Relaxed structures: Fm-3m MgSe(100) on Cmce P(010)

6 cells of MgSe(100) on 6 of P(010), with [001] along [10-1]; the film is strained by +2.5% and −3.2% in the plane and +0.5% along its normal. The learned potential PET-MAD placed the film on the substrate, for up to three pairs of terminations. DFT then relaxed up to 6 Å on each side of the interface, with the rest of the substrate held and the rest of the film rigid, and the same atoms of each slab alone.

The interface (42 Mg, 120 P and 42 Se atoms), relaxed in r2SCAN+rVV10:
204
Lattice="3.2871 4.4837 0 -13.1486 8.9673 0 0 0 57.6" pbc="T T F"
P -0.008 0.436 7.199
P -1.651 1.893 7.206
P -6.582 4.92 7.199
P -3.295 4.92 7.199
P -0.008 4.92 7.199
P -8.226 6.376 7.206
P -4.939 6.376 7.206
P -1.651 6.376 7.206
P -9.87 9.404 7.199
P -6.582 9.404 7.199
P -11.513 10.86 7.206
P -8.226 10.86 7.206
P -1.651 2.674 9.296
P 1.636 2.674 9.296
P -3.296 4.137 9.291
P -0.009 4.137 9.291
P -8.225 7.158 9.296
P -4.938 7.158 9.296
P -1.651 7.158 9.296
P -9.87 8.621 9.291
P -6.583 8.621 9.291
P -3.296 8.621 9.291
P -8.225 11.642 9.296
P -9.87 13.105 9.291
P 0 1.855 12.511
P -4.931 4.871 12.511
P -1.644 4.871 12.511
P 1.644 4.871 12.511
P -6.574 6.339 12.511
P -3.287 6.339 12.511
P 0 6.339 12.511
P -11.505 9.354 12.511
P -8.218 9.354 12.511
P -4.931 9.354 12.511
P -9.861 10.822 12.511
P -6.574 10.822 12.511
P -3.287 2.629 14.622
P 0 2.629 14.622
P -4.931 4.097 14.622
P -1.644 4.097 14.622
P 1.644 4.097 14.622
P -9.861 7.112 14.622
P -6.574 7.112 14.622
P -3.287 7.112 14.622
P -11.505 8.58 14.622
P -8.218 8.58 14.622
P -4.931 8.58 14.622
P -9.861 11.596 14.622
P 0 0.387 17.841
P -1.644 1.855 17.841
P -6.574 4.871 17.841
P -3.287 4.871 17.841
P 0 4.871 17.841
P -8.218 6.339 17.841
P -4.931 6.339 17.841
P -1.644 6.339 17.841
P -9.861 9.354 17.841
P -6.574 9.354 17.841
P -11.505 10.822 17.841
P -8.218 10.822 17.841
P -1.644 2.629 19.952
P 1.644 2.629 19.952
P -3.287 4.097 19.952
P 0 4.097 19.952
P -8.218 7.112 19.952
P -4.931 7.112 19.952
P -1.644 7.112 19.952
P -9.861 8.58 19.952
P -6.574 8.58 19.952
P -3.287 8.58 19.952
P -8.218 11.596 19.952
P -9.861 13.064 19.952
P 0 1.855 23.171
P -4.931 4.871 23.171
P -1.644 4.871 23.171
P 1.644 4.871 23.171
P -6.574 6.339 23.171
P -3.287 6.339 23.171
P 0 6.339 23.171
P -11.505 9.354 23.171
P -8.218 9.354 23.171
P -4.931 9.354 23.171
P -9.861 10.822 23.171
P -6.574 10.822 23.171
P -3.287 2.629 25.282
P 0 2.629 25.282
P -4.931 4.097 25.282
P -1.644 4.097 25.282
P 1.644 4.097 25.282
P -9.861 7.112 25.282
P -6.574 7.112 25.282
P -3.287 7.112 25.282
P -11.505 8.58 25.282
P -8.218 8.58 25.282
P -4.931 8.58 25.282
P -9.861 11.596 25.282
P 0.004 0.342 28.435
P 0.015 4.82 28.429
P -8.222 6.224 28.415
P -4.932 6.257 28.437
P -1.636 1.817 28.521
P -6.564 4.763 28.505
P -3.27 4.793 28.463
P -1.639 6.289 28.484
P -6.577 9.236 28.513
P -9.867 9.27 28.481
P -8.207 10.721 28.45
P -11.489 10.763 28.503
P -8.232 6.972 30.53
P -9.835 13.02 30.538
P -1.623 2.602 30.647
P 1.658 2.601 30.611
P -3.287 4.06 30.599
P 0.02 4.085 30.554
P -4.926 6.985 30.572
P -1.625 7.03 30.622
P -6.588 8.444 30.633
P -9.856 8.469 30.582
P -3.295 8.488 30.638
P -8.227 11.507 30.551
Se 0.338 0.504 33.912
Se -4.045 3.511 33.915
Se -0.212 4.254 33.901
Se -8.427 6.514 33.896
Se -4.59 7.243 33.908
Se -8.975 10.244 33.92
Mg -1.844 2.004 34.04
Mg -6.778 8.773 34.043
Mg 1.969 2.725 34.085
Mg -6.247 4.999 34.057
Mg -2.396 5.753 34.084
Mg -10.611 8.012 34.118
Mg 0.332 0.518 36.649
Mg -8.422 6.506 36.647
Mg -8.972 10.239 36.649
Se -1.859 2.013 36.699
Se 1.977 2.762 36.719
Mg -4.045 3.51 36.658
Mg -0.213 4.253 36.652
Se -6.235 5.008 36.704
Se -2.403 5.752 36.716
Mg -4.593 7.252 36.656
Se -10.617 7.996 36.733
Se -6.778 8.745 36.7
Se 0.338 0.522 39.431
Mg -1.853 2.017 39.431
Mg 1.982 2.764 39.431
Se -4.045 3.511 39.431
Se -0.21 4.259 39.431
Mg -6.236 5.006 39.431
Mg -2.401 5.753 39.431
Se -8.428 6.5 39.431
Se -4.593 7.248 39.431
Mg -10.619 7.995 39.431
Mg -6.784 8.742 39.431
Se -8.976 10.237 39.431
Mg 0.338 0.522 42.169
Se -1.853 2.017 42.169
Se 1.982 2.764 42.169
Mg -4.045 3.511 42.169
Mg -0.21 4.259 42.169
Se -6.236 5.006 42.169
Se -2.401 5.753 42.169
Mg -8.428 6.5 42.169
Mg -4.593 7.248 42.169
Se -10.619 7.995 42.169
Se -6.784 8.742 42.169
Mg -8.976 10.237 42.169
Se 0.338 0.522 44.907
Mg -1.853 2.017 44.907
Mg 1.982 2.764 44.907
Se -4.045 3.511 44.907
Se -0.21 4.259 44.907
Mg -6.236 5.006 44.907
Mg -2.401 5.753 44.907
Se -8.428 6.5 44.907
Se -4.593 7.248 44.907
Mg -10.619 7.995 44.907
Mg -6.784 8.742 44.907
Se -8.976 10.237 44.907
Se -1.854 2.012 47.602
Se 1.981 2.759 47.602
Se -6.237 5.001 47.602
Se -2.402 5.748 47.602
Se -10.62 7.99 47.602
Se -6.785 8.738 47.602
Mg 0.342 0.525 47.711
Mg -4.041 3.514 47.711
Mg -0.206 4.262 47.711
Mg -8.424 6.504 47.711
Mg -4.589 7.251 47.711
Mg -8.971 10.24 47.711
Mg -1.848 2.018 50.235
Mg 1.987 2.765 50.235
Mg -6.231 5.007 50.235
Mg -2.396 5.755 50.235
Mg -10.614 7.996 50.235
Mg -6.779 8.744 50.235
Se 0.342 0.519 50.453
Se -4.041 3.508 50.453
Se -0.206 4.255 50.453
Se -8.424 6.497 50.453
Se -4.589 7.244 50.453
Se -8.972 10.233 50.453

The strained slab of Fm-3m MgSe(100) alone (42 Mg and 42 Se atoms), relaxed in r2SCAN+rVV10:
84
Lattice="3.2871 4.4837 0 -13.1486 8.9673 0 0 0 30.24" pbc="T T F"
Se 0.337 0.522 6.816
Se -4.046 3.511 6.816
Se -0.211 4.259 6.816
Se -8.428 6.501 6.816
Se -4.593 7.248 6.816
Se -8.976 10.237 6.816
Mg -1.854 2.018 7.056
Mg 1.981 2.765 7.056
Mg -6.237 5.007 7.056
Mg -2.402 5.754 7.056
Mg -10.62 7.996 7.056
Mg -6.785 8.743 7.056
Mg 0.337 0.524 9.578
Mg -4.045 3.513 9.578
Mg -0.21 4.26 9.578
Mg -8.428 6.502 9.578
Mg -4.593 7.249 9.578
Mg -8.976 10.238 9.578
Se -1.854 2.017 9.675
Se 1.981 2.765 9.675
Se -6.237 5.007 9.675
Se -2.402 5.754 9.675
Se -10.62 7.996 9.675
Se -6.785 8.743 9.675
Se 0.337 0.525 12.382
Mg -1.854 2.019 12.382
Mg 1.981 2.767 12.382
Se -4.045 3.514 12.382
Se -0.21 4.261 12.382
Mg -6.237 5.008 12.382
Mg -2.402 5.756 12.382
Se -8.428 6.503 12.382
Se -4.593 7.25 12.382
Mg -10.62 7.997 12.382
Mg -6.785 8.745 12.382
Se -8.976 10.239 12.382
Mg 0.337 0.525 15.12
Se -1.854 2.019 15.12
Se 1.981 2.767 15.12
Mg -4.045 3.514 15.12
Mg -0.21 4.261 15.12
Se -6.237 5.008 15.12
Se -2.402 5.756 15.12
Mg -8.428 6.503 15.12
Mg -4.593 7.25 15.12
Se -10.62 7.997 15.12
Se -6.785 8.745 15.12
Mg -8.976 10.239 15.12
Se 0.337 0.525 17.858
Mg -1.854 2.019 17.858
Mg 1.981 2.767 17.858
Se -4.045 3.514 17.858
Se -0.21 4.261 17.858
Mg -6.237 5.008 17.858
Mg -2.402 5.756 17.858
Se -8.428 6.503 17.858
Se -4.593 7.25 17.858
Mg -10.62 7.997 17.858
Mg -6.785 8.745 17.858
Se -8.976 10.239 17.858
Se -1.855 2.015 20.553
Se 1.98 2.762 20.553
Se -6.238 5.004 20.553
Se -2.403 5.751 20.553
Se -10.621 7.993 20.553
Se -6.786 8.74 20.553
Mg 0.341 0.528 20.662
Mg -4.041 3.517 20.662
Mg -0.206 4.264 20.662
Mg -8.424 6.506 20.662
Mg -4.589 7.253 20.662
Mg -8.972 10.242 20.662
Mg -1.849 2.021 23.185
Mg 1.986 2.768 23.185
Mg -6.232 5.01 23.185
Mg -2.397 5.757 23.185
Mg -10.615 7.999 23.185
Mg -6.78 8.746 23.185
Se 0.341 0.521 23.404
Se -4.042 3.51 23.404
Se -0.207 4.257 23.404
Se -8.425 6.499 23.404
Se -4.59 7.247 23.404
Se -8.973 10.236 23.404
